Relaxed crystal structures

LaCoOsB2 (I-4m2), relaxed in r2SCAN:
{"group": "I-4m2", "cell": {"a": 3.806, "c": 10.229}, "sites": [["La", "2a", 0, 0, 0], ["Co", "2c", 0, 0.5, 0.25], ["Os", "2d", 0, 0.5, 0.75], ["B", "4e", 0, 0, 0.327]]}

LaOsIrB2 (Fdd2), relaxed in r2SCAN:
{"group": "Fdd2", "cell": {"a": 6.361, "b": 9.265, "c": 10.433}, "sites": [["La", "8a", 0, 0, 0], ["Os", "8a", 0, 0, 0.3641], ["Ir", "8a", 0, 0, 0.6328], ["B", "16b", -0.0035, 0.3224, -0.0036]]}

YOsIrB2 (Fdd2), relaxed in r2SCAN:
{"group": "Fdd2", "cell": {"a": 6.427, "b": 9.033, "c": 10.052}, "sites": [["Y", "8a", 0, 0, 0], ["Os", "8a", 0, 0, 0.3601], ["Ir", "8a", 0, 0, 0.6321], ["B", "16b", -0.0018, 0.3142, -0.0056]]}

YIr2B2 (Fddd), no spin, relaxed in r2SCAN:
{"group": "Fddd", "origin": 2, "cell": {"a": 5.775, "b": 9.294, "c": 10.851}, "sites": [["Y", "8a", 0.125, 0.125, 0.125], ["Ir", "16g", 0.125, 0.125, 0.4977], ["B", "16f", 0.125, 0.4447, 0.125]]}

Y2OsIr3B4 (C2), relaxed in r2SCAN:
{"group": "C2", "cell": {"a": 6.189, "b": 10.316, "c": 5.53, "beta": 124.25}, "sites": [["Y", "2a", 0, 0, 0], ["Y", "2b", 0, 0.2484, 0.5], ["Os", "2a", 0, 0.3633, 0], ["Ir", "2a", 0, 0.6295, 0], ["Ir", "2b", 0, 0.6167, 0.5], ["Ir", "2b", 0, 0.8823, 0.5], ["B", "4c", 0.3278, -0.0073, 0.6379], ["B", "4c", 0.3198, 0.2511, 0.1277]]}

Lu2OsIr3B4 (C2), relaxed in r2SCAN:
{"group": "C2", "cell": {"a": 6.219, "b": 10.237, "c": 5.48, "beta": 124.88}, "sites": [["Lu", "2a", 0, 0, 0], ["Lu", "2b", 0, 0.2468, 0.5], ["Os", "2a", 0, 0.3603, 0], ["Ir", "2a", 0, 0.6281, 0], ["Ir", "2b", 0, 0.6156, 0.5], ["Ir", "2b", 0, 0.8832, 0.5], ["B", "4c", 0.3273, -0.0097, 0.6311], ["B", "4c", 0.3194, 0.2511, 0.1212]]}

YbOsIrB2 (Fdd2), no spin, relaxed in r2SCAN:
{"group": "Fdd2", "cell": {"a": 6.381, "b": 9.025, "c": 10.09}, "sites": [["Yb", "8a", 0, 0, 0], ["Os", "8a", 0, 0, 0.3647], ["Ir", "8a", 0, 0, 0.6347], ["B", "16b", -0.0022, 0.314, -0.0021]]}

Na2OsIr3B4 (C2), no spin, relaxed in r2SCAN:
{"group": "C2", "cell": {"a": 6.194, "b": 10.195, "c": 5.466, "beta": 123.94}, "sites": [["Na", "2a", 0, 0, 0], ["Na", "2b", 0, 0.2455, 0.5], ["Os", "2a", 0, 0.367, 0], ["Ir", "2a", 0, 0.6343, 0], ["Ir", "2b", 0, 0.6139, 0.5], ["Ir", "2b", 0, 0.8813, 0.5], ["B", "4c", 0.3154, -0.0008, 0.6389], ["B", "4c", 0.3112, 0.2481, 0.1328]]}

Yb2OsRh3B4 (C2), no spin, relaxed in r2SCAN:
{"group": "C2", "cell": {"a": 6.098, "b": 10.304, "c": 5.496, "beta": 123.85}, "sites": [["Yb", "2a", 0, 0, 0], ["Yb", "2b", 0, 0.2455, 0.5], ["Os", "2a", 0, 0.3654, 0], ["Rh", "2a", 0, 0.6305, 0], ["Rh", "2b", 0, 0.6195, 0.5], ["Rh", "2b", 0, 0.8829, 0.5], ["B", "4c", 0.3351, -0.0073, 0.6451], ["B", "4c", 0.3203, 0.2525, 0.1293]]}
